Relaxed structures from a DFT study of one added water molecule (whole or as two hydroxyls) in amorphous In-Zn oxide (In:Zn = 1:2)

They can include metastable forms and reference structures, such as a clean host or a free molecule. Learned potentials proposed many of the starting structures, and made any amorphous part.

A periodic cell (H2In24O85Zn48), relaxed in r2SCAN:
159
Lattice="12.4766 0 0 0 12.4766 0 0 0 12.4766" pbc="T T T"
O 9.512 9.205 0.129
O 8.682 0.596 0.21
O 2.763 9.842 0.167
O 11.219 11.478 0.209
In 0.795 10.607 0.536
O 12.031 6.406 0.657
O 9.319 6.539 0.73
In 6.633 12.449 0.67
O 11.623 2.199 0.864
In 7.331 9.124 0.855
Zn 10.548 5.14 0.953
Zn 9.366 2.325 1.148
O 1.811 3.847 1.326
Zn 10.731 7.957 1.315
O 5.23 9.207 1.35
O 4.455 12.208 1.31
In 7.436 5.817 1.373
O 4.519 3.043 1.596
O 0.048 8.975 1.604
In 9.648 11.605 1.559
In 3.52 5.038 1.674
O 2.799 7.04 1.66
O 5.403 5.882 1.84
Zn 3.76 10.426 1.823
Zn 0.872 7.155 1.886
O 8.117 3.822 1.988
O 7.741 10.87 2.032
In 0.033 3.523 2.206
O 0.912 11.779 2.385
O 6.712 1.181 2.504
Zn 6.26 3.142 2.508
O 7.389 7.69 2.521
O 9.872 1.036 2.636
O 10.902 4.626 2.82
In 5.03 7.679 2.797
Zn 2.926 2.424 2.916
Zn 5.114 0.277 3.185
In 11.86 0.471 3.212
O 0.887 2.04 3.35
O 10.656 7.904 3.309
O 10.756 11.033 3.361
Zn 12.001 9.472 3.453
O 3.121 10 3.598
Zn 8.182 1.083 3.727
Zn 9.018 4.142 3.683
O 3.096 4.218 3.708
O 0.838 6.826 3.81
Zn 8.783 7.666 3.85
Zn 7.148 10.207 3.815
Zn 2.12 11.707 3.891
O 3.438 0.823 3.957
O 6.287 4.098 4.172
In 11.326 6.203 4.449
O 3.9 6.846 4.392
Zn 2.237 8.29 4.408
Zn 1.734 5.269 4.506
O 5.768 8.841 4.457
O 5.884 11.5 4.473
Zn 4.692 4.953 4.63
O 9.163 5.842 4.661
O 8.666 2.674 4.9
O 8.502 9.297 4.916
Zn 9.657 10.865 4.965
O 0.607 9.425 5.1
Zn 4.45 10.213 5.115
Zn 0.613 2.529 5.212
O 12.391 4.385 5.207
H 5.911 8.263 5.232
O 11.669 1.079 5.296
O 8.493 12.41 5.3
Zn 6.775 3.029 5.668
Zn 9.818 1.424 5.791
O 1.712 12.036 5.864
In 3.708 0.948 6.081
O 5.734 1.514 6.193
O 3.327 8.925 6.219
O 2.233 2.497 6.29
O 2.123 5.791 6.305
Zn 8.539 5.34 6.414
Zn 3.964 6.823 6.429
O 11.434 7.123 6.448
Zn 11.585 9.039 6.405
In 6.631 12.115 6.474
Zn 12.258 12.098 6.453
O 10.799 10.801 6.609
O 4.656 4.912 6.668
Zn 7.811 8.817 6.667
O 4.467 11.482 6.747
In 1.876 10.226 6.911
Zn 11.785 4.261 7.016
Zn 2.903 4.162 7.051
O 5.991 7.951 7.124
O 7.374 4.005 7.295
In 0.987 7.003 7.433
O 8.626 7.119 7.365
O 7.827 10.608 7.488
O 9.988 4.492 7.58
O 9.714 1.144 7.723
Zn 1.447 1.461 7.839
O 0.494 8.953 7.938
Zn 9.504 11.606 7.885
Zn 4.426 8.748 8.044
O 0.037 2.802 8.149
Zn 8.847 2.943 8.068
Zn 5.694 4.39 8.247
O 3.025 7.369 8.326
O 0.228 0.007 8.385
O 3.272 1.053 8.352
In 10.332 6.483 8.483
O 12.329 5.692 8.573
Zn 11.319 1.379 8.789
In 7.036 7.114 8.804
O 6.35 12.38 8.823
In 4.254 11.707 8.863
O 2.69 4.275 9.041
O 2.417 10.559 8.986
Zn 0.771 4.154 9.321
O 5.211 9.827 9.426
Zn 3.543 2.534 9.542
O 5.527 5.929 9.543
In 7.266 10.567 9.648
O 5.401 3.098 9.685
Zn 6.519 1.529 9.762
O 8.064 8.651 9.788
Zn 1.337 8.91 9.752
O 8.348 2.317 9.895
O 8.607 5.827 9.869
O 9.361 11.413 9.918
In 3.358 6.168 9.983
Zn 1.073 11.676 9.971
O 10.863 7.568 10.316
O 11.117 1.42 10.683
Zn 9.264 0.761 10.843
O 1.596 7.287 10.811
O 0.177 10.076 10.841
In 8.161 4.105 10.911
In 10.615 10.114 11.047
O 4.225 11.911 11.001
H 4.995 0.052 11.178
O 0.317 4.404 11.16
Zn 12.344 6.492 11.208
In 8.965 7.423 11.295
O 4.265 7.733 11.289
O 3.096 2.214 11.444
Zn 11.417 3.146 11.519
Zn 5.552 6.275 11.634
In 4.702 9.772 11.559
O 5.985 1.282 11.671
O 3.688 4.973 11.832
O 6.683 10.636 11.817
O 1.358 12.378 11.817
Zn 2.001 3.76 11.896
In 5.006 3.137 11.976
O 6.594 4.577 12.126
Zn 12.141 0.706 12.24
O 9.748 3.792 12.213
O 7.041 7.373 12.194
Zn 3.16 0.458 12.381
Zn 2.669 7.846 12.417

A periodic cell (H2In24O85Zn48), relaxed in HSE06:
159
Lattice="12.4766 0 0 0 12.4766 0 0 0 12.4766" pbc="T T T"
O 9.512 9.186 0.084
O 8.67 0.603 0.226
O 2.763 9.845 0.161
O 11.203 11.501 0.262
In 0.797 10.612 0.552
O 12.017 6.404 0.653
O 9.301 6.538 0.706
In 6.623 12.453 0.669
In 7.323 9.12 0.838
O 11.627 2.222 0.854
Zn 10.526 5.147 0.965
Zn 9.362 2.341 1.151
O 1.797 3.892 1.331
Zn 10.734 7.95 1.292
O 4.468 12.195 1.314
In 7.426 5.832 1.352
O 5.235 9.179 1.366
O 4.515 3.056 1.586
O 2.781 7.018 1.634
O 0.051 8.982 1.59
In 9.63 11.649 1.6
In 3.528 5.045 1.672
Zn 3.775 10.405 1.817
O 5.414 5.87 1.882
Zn 0.861 7.143 1.88
O 8.118 3.849 1.986
O 7.749 10.856 2.015
In 0.037 3.513 2.204
O 0.9 11.773 2.406
O 6.715 1.178 2.503
Zn 6.261 3.149 2.502
O 7.399 7.7 2.509
O 9.89 1.055 2.647
O 10.919 4.618 2.812
In 5.07 7.668 2.819
Zn 2.938 2.431 2.939
Zn 5.122 0.263 3.191
In 11.863 0.463 3.233
O 0.882 2.034 3.339
O 10.663 7.893 3.291
Zn 11.992 9.472 3.438
O 10.745 11.043 3.37
O 3.131 10.013 3.601
Zn 8.182 1.099 3.737
Zn 9.023 4.145 3.684
O 3.096 4.229 3.699
O 0.833 6.833 3.804
Zn 8.796 7.664 3.843
Zn 7.151 10.187 3.807
Zn 2.123 11.706 3.907
O 3.45 0.822 3.972
O 6.279 4.075 4.178
In 11.335 6.204 4.442
O 3.904 6.853 4.385
Zn 2.24 8.304 4.403
Zn 1.737 5.285 4.497
O 5.783 8.822 4.481
O 5.899 11.484 4.479
Zn 4.693 4.947 4.628
O 9.181 5.843 4.66
O 8.677 2.676 4.905
O 8.51 9.293 4.917
Zn 9.655 10.868 4.984
O 0.606 9.435 5.092
Zn 4.46 10.203 5.115
Zn 0.622 2.526 5.204
O 12.394 4.379 5.191
O 11.678 1.067 5.298
H 5.915 8.27 5.272
O 8.492 12.414 5.305
Zn 6.78 3.026 5.678
Zn 9.824 1.417 5.797
O 1.71 12.017 5.888
In 3.726 0.947 6.088
O 5.744 1.497 6.193
O 3.332 8.93 6.226
O 2.25 2.481 6.28
O 2.117 5.786 6.299
Zn 8.552 5.346 6.416
Zn 3.945 6.808 6.424
O 11.45 7.116 6.433
Zn 11.604 9.034 6.402
In 6.629 12.107 6.469
Zn 12.253 12.083 6.462
O 10.792 10.791 6.626
O 4.651 4.904 6.661
Zn 7.83 8.824 6.676
O 4.472 11.489 6.748
In 1.891 10.216 6.922
Zn 2.898 4.16 7.049
Zn 11.794 4.266 7.006
O 6.014 7.962 7.132
O 7.374 4.013 7.292
In 0.99 6.994 7.424
O 8.646 7.118 7.377
O 7.82 10.624 7.492
O 9.994 4.487 7.582
O 9.719 1.156 7.731
Zn 1.454 1.439 7.819
O 0.513 8.938 7.926
Zn 9.495 11.62 7.893
Zn 4.438 8.732 8.049
O 0.053 2.793 8.127
Zn 8.838 2.953 8.077
Zn 5.692 4.397 8.247
O 3.036 7.347 8.308
O 0.225 0.007 8.391
O 3.277 1.053 8.356
O 12.344 5.667 8.522
In 10.339 6.447 8.48
Zn 11.334 1.389 8.791
In 7.051 7.113 8.796
O 6.338 12.374 8.841
In 4.248 11.707 8.857
O 2.699 4.277 9.04
O 2.409 10.562 8.989
Zn 0.781 4.148 9.303
O 5.197 9.839 9.425
O 5.523 5.951 9.524
Zn 3.544 2.535 9.552
In 7.246 10.565 9.644
O 5.396 3.104 9.691
Zn 6.506 1.531 9.775
O 8.046 8.656 9.784
Zn 1.277 8.912 9.764
O 8.33 2.341 9.905
O 8.569 5.82 9.866
O 9.328 11.437 9.934
In 3.356 6.173 9.974
Zn 1.065 11.668 9.976
O 10.86 7.445 10.292
O 11.113 1.415 10.686
O 1.595 7.285 10.796
O 0.121 10.091 10.849
Zn 9.248 0.797 10.852
In 8.153 4.119 10.924
O 4.223 11.91 10.994
O 0.324 4.381 11.139
In 10.58 10.226 11.105
H 4.992 0.041 11.172
Zn 12.351 6.457 11.209
In 8.975 7.426 11.27
O 4.268 7.746 11.269
O 3.096 2.22 11.455
Zn 11.407 3.15 11.517
In 4.691 9.777 11.546
Zn 5.565 6.285 11.592
O 5.972 1.286 11.684
O 3.697 4.983 11.82
O 6.66 10.631 11.821
O 1.347 12.365 11.835
Zn 2.009 3.777 11.909
In 5 3.144 11.975
O 6.585 4.578 12.124
O 9.74 3.795 12.204
O 7.048 7.376 12.184
Zn 12.136 0.714 12.253
Zn 3.163 0.454 12.371
Zn 2.683 7.843 12.405

A periodic cell (H2In24O85Zn48), relaxed in r2SCAN:
159
Lattice="12.4766 0 0 0 12.4766 0 0 0 12.4766" pbc="T T T"
O 8.691 0.558 0.155
O 9.475 9.202 0.178
O 2.714 9.857 0.182
O 11.216 11.432 0.162
In 6.551 0.037 0.524
O 11.863 6.514 0.458
In 0.763 10.597 0.492
O 11.661 2.188 0.802
In 7.268 9.215 0.842
Zn 10.519 5.182 0.944
O 9.188 6.55 0.974
Zn 9.421 2.252 1.085
O 1.52 4.563 1.223
Zn 10.765 8.033 1.305
O 5.165 9.291 1.272
O 4.478 12.25 1.31
In 7.315 5.751 1.423
In 9.628 11.563 1.481
O 4.513 3.12 1.552
O 2.892 7.099 1.628
O 0.125 8.906 1.56
In 3.525 5.043 1.681
Zn 0.861 6.927 1.695
Zn 3.688 10.521 1.773
O 7.742 10.893 2.021
O 8.045 3.817 2.069
In 0.145 3.427 2.175
O 5.441 5.817 2.319
Zn 6.317 2.995 2.411
O 6.705 1.046 2.49
O 0.85 11.587 2.492
O 9.87 1.019 2.588
In 4.786 7.787 2.633
O 10.975 4.57 2.74
O 7.109 8.072 2.876
Zn 5.221 0.006 3.214
In 11.828 0.414 3.211
O 0.866 1.908 3.302
O 10.678 7.951 3.292
O 10.707 11.001 3.329
Zn 3.789 2.561 3.43
Zn 12.107 9.564 3.353
Zn 9.225 4.054 3.618
O 0.826 6.75 3.65
O 3.187 10.007 3.588
Zn 8.199 1.014 3.673
O 3.099 4.348 3.693
Zn 7.212 9.971 3.692
Zn 8.847 7.659 3.797
Zn 2.165 11.781 3.884
O 3.619 0.741 4.064
O 5.586 3.359 4.179
Zn 2.15 8.276 4.262
In 11.357 6.216 4.371
H 6.73 6.908 4.434
O 3.864 7.155 4.383
Zn 1.652 5.223 4.491
O 5.916 11.1 4.502
Zn 4.847 5.119 4.573
O 9.235 5.808 4.567
O 8.637 2.661 4.838
Zn 9.632 10.828 4.942
O 8.51 9.23 4.965
Zn 0.682 2.44 5.131
O 12.37 4.298 5.113
O 0.64 9.354 5.062
O 6.534 6.333 5.199
Zn 4.392 10.176 5.197
O 11.635 1.064 5.295
O 8.459 12.368 5.271
Zn 6.762 2.922 5.622
Zn 9.768 1.379 5.769
O 1.704 12.025 5.855
H 6.245 6.968 5.965
In 3.78 0.937 6.191
O 2.271 2.491 6.249
O 5.822 1.401 6.306
Zn 8.45 5.409 6.306
O 2.001 5.808 6.28
O 3.403 8.974 6.311
Zn 11.582 8.993 6.345
Zn 3.766 6.872 6.396
O 11.435 7.058 6.417
Zn 12.247 12.094 6.449
In 6.666 12.012 6.538
O 4.576 5.016 6.631
O 10.808 10.769 6.568
Zn 7.807 8.81 6.693
Zn 11.569 4.069 6.788
O 4.503 11.48 6.804
In 1.85 10.21 6.899
Zn 2.869 4.19 7.006
O 6.026 7.942 7.128
O 7.323 4.014 7.179
O 8.613 7.106 7.408
In 0.885 6.974 7.489
O 7.879 10.563 7.537
O 9.941 4.512 7.563
O 9.681 1.135 7.697
Zn 1.421 1.478 7.792
O 0.452 8.959 7.909
Zn 9.559 11.573 7.899
O 12.455 2.837 8.03
Zn 8.764 2.954 8.026
Zn 4.428 8.743 8.058
Zn 5.646 4.397 8.165
O 2.957 7.377 8.308
O 0.212 0.043 8.373
O 3.233 1.075 8.372
In 10.256 6.466 8.537
Zn 11.29 1.401 8.756
In 7.028 7.115 8.844
O 12.259 5.932 8.918
O 2.403 10.56 8.945
In 4.267 11.735 8.946
O 6.4 12.371 8.863
O 2.592 4.316 8.998
Zn 0.643 4.191 9.216
O 5.242 9.817 9.385
Zn 3.456 2.588 9.541
O 5.487 5.931 9.505
O 5.336 3.114 9.615
Zn 1.37 8.937 9.718
In 7.272 10.561 9.681
Zn 6.439 1.517 9.81
O 8.322 2.325 9.831
O 9.388 11.355 9.903
O 8.592 5.796 9.981
In 3.304 6.187 9.966
O 7.936 8.598 9.957
Zn 1.091 11.685 9.959
O 10.7 7.758 10.344
O 11.063 1.449 10.64
Zn 9.232 0.729 10.777
O 1.593 7.321 10.814
O 0.189 10.076 10.804
In 8.074 4.014 10.966
Zn 12.298 6.517 11.024
In 10.617 9.967 10.983
O 4.202 11.868 10.997
O 0.271 4.356 11.079
O 4.256 7.801 11.233
In 8.898 7.376 11.442
O 3.029 2.317 11.462
Zn 11.362 3.164 11.512
Zn 5.557 6.372 11.514
In 4.633 9.879 11.501
O 6.269 1.664 11.767
O 3.689 5.049 11.834
O 6.691 10.676 11.807
O 1.343 12.395 11.803
In 4.946 3.233 11.926
Zn 1.937 3.874 11.925
O 6.534 4.696 12.136
Zn 3.218 0.466 12.22
Zn 12.097 0.679 12.153
O 9.685 3.784 12.265
O 6.961 7.363 12.409
Zn 2.654 7.902 12.379

A periodic cell (H2In24O85Zn48), relaxed in HSE06:
159
Lattice="12.4766 0 0 0 12.4766 0 0 0 12.4766" pbc="T T T"
O 8.683 0.555 0.158
O 9.466 9.182 0.156
O 2.701 9.854 0.18
O 11.198 11.419 0.172
In 6.545 0.032 0.528
O 11.871 6.51 0.472
In 0.758 10.603 0.499
O 11.653 2.19 0.789
In 7.251 9.209 0.833
O 9.174 6.541 0.948
Zn 10.513 5.188 0.959
Zn 9.437 2.244 1.072
O 1.544 4.499 1.23
Zn 10.757 8.026 1.297
O 5.158 9.266 1.273
O 4.491 12.233 1.313
In 7.313 5.744 1.399
O 4.523 3.13 1.545
In 9.622 11.575 1.491
O 2.883 7.078 1.61
O 0.112 8.921 1.556
In 3.521 5.033 1.68
Zn 0.855 6.962 1.714
Zn 3.691 10.506 1.765
O 7.754 10.869 2.005
O 8.045 3.837 2.072
In 0.136 3.411 2.158
O 5.441 5.815 2.278
Zn 6.326 2.99 2.408
O 6.71 1.037 2.488
O 0.836 11.609 2.488
O 9.879 1.01 2.584
In 4.786 7.76 2.613
O 10.988 4.559 2.742
O 7.102 8.065 2.877
Zn 5.22 0.004 3.218
In 11.817 0.403 3.233
O 0.823 1.911 3.307
O 10.672 7.933 3.285
O 10.693 11.004 3.334
Zn 3.806 2.576 3.433
Zn 12.083 9.558 3.353
Zn 9.226 4.059 3.622
O 3.18 10.041 3.589
Zn 8.206 1.014 3.674
O 3.112 4.365 3.696
O 0.82 6.758 3.657
Zn 7.208 9.959 3.682
Zn 8.844 7.651 3.812
Zn 2.153 11.791 3.89
O 3.623 0.753 4.073
O 5.599 3.356 4.176
Zn 2.157 8.301 4.269
In 11.363 6.217 4.375
H 6.702 6.937 4.412
O 3.867 7.186 4.368
Zn 1.656 5.238 4.489
O 5.923 11.093 4.505
Zn 4.858 5.108 4.586
O 9.252 5.803 4.583
O 8.644 2.653 4.835
O 8.503 9.228 4.966
Zn 9.626 10.826 4.957
Zn 0.665 2.45 5.133
O 12.371 4.311 5.131
O 0.637 9.365 5.054
O 6.525 6.361 5.177
Zn 4.383 10.187 5.189
O 11.629 1.051 5.303
O 8.451 12.366 5.277
Zn 6.77 2.91 5.623
Zn 9.761 1.365 5.78
H 6.251 6.978 5.947
O 1.694 12.009 5.871
In 3.79 0.94 6.193
O 2.276 2.484 6.24
O 5.824 1.387 6.301
Zn 8.479 5.411 6.33
O 2.004 5.816 6.281
O 3.406 8.98 6.313
Zn 11.603 8.993 6.345
Zn 3.766 6.87 6.388
O 11.453 7.056 6.407
In 6.657 12.004 6.532
Zn 12.239 12.083 6.46
O 4.575 5.012 6.627
O 10.799 10.759 6.582
Zn 7.813 8.815 6.701
Zn 11.589 4.107 6.821
O 4.502 11.489 6.804
In 1.866 10.209 6.907
Zn 2.864 4.193 7.003
O 6.039 7.94 7.138
O 7.329 4.015 7.174
O 8.628 7.111 7.43
In 0.889 6.973 7.485
O 7.863 10.575 7.541
O 9.946 4.521 7.59
O 9.685 1.143 7.71
Zn 1.431 1.469 7.779
O 0.475 8.952 7.896
Zn 9.546 11.574 7.909
O 12.475 2.847 8.034
Zn 8.763 2.96 8.041
Zn 4.436 8.739 8.058
Zn 5.655 4.407 8.165
O 2.967 7.368 8.3
O 0.218 0.05 8.376
O 3.245 1.078 8.365
In 10.256 6.465 8.563
Zn 11.308 1.412 8.752
In 7.035 7.125 8.844
O 12.258 5.927 8.892
O 2.401 10.562 8.941
In 4.266 11.737 8.941
O 6.391 12.369 8.877
O 2.607 4.322 8.998
Zn 0.664 4.202 9.223
O 5.236 9.829 9.384
Zn 3.474 2.591 9.54
O 5.499 5.947 9.498
O 5.344 3.123 9.618
Zn 1.353 8.942 9.72
In 7.257 10.562 9.684
Zn 6.439 1.522 9.822
O 8.316 2.341 9.85
O 9.378 11.34 9.914
O 8.593 5.804 9.989
In 3.314 6.194 9.955
O 7.921 8.603 9.957
Zn 1.088 11.678 9.962
O 10.694 7.746 10.345
O 11.06 1.445 10.636
Zn 9.234 0.725 10.78
O 1.598 7.315 10.799
O 0.167 10.077 10.806
In 8.094 4.031 10.969
Zn 12.308 6.513 11.039
In 10.606 9.968 10.995
O 4.168 11.847 10.983
O 0.274 4.356 11.079
O 4.26 7.812 11.215
In 8.888 7.384 11.435
O 3.046 2.318 11.458
Zn 11.364 3.159 11.505
Zn 5.553 6.368 11.51
In 4.621 9.882 11.49
O 6.232 1.639 11.774
O 3.704 5.056 11.82
O 6.669 10.672 11.812
O 1.328 12.388 11.813
In 4.952 3.235 11.926
Zn 1.95 3.874 11.917
O 6.547 4.683 12.123
Zn 3.215 0.464 12.21
Zn 12.078 0.665 12.156
O 9.693 3.789 12.26
O 6.958 7.363 12.404
Zn 2.67 7.899 12.366
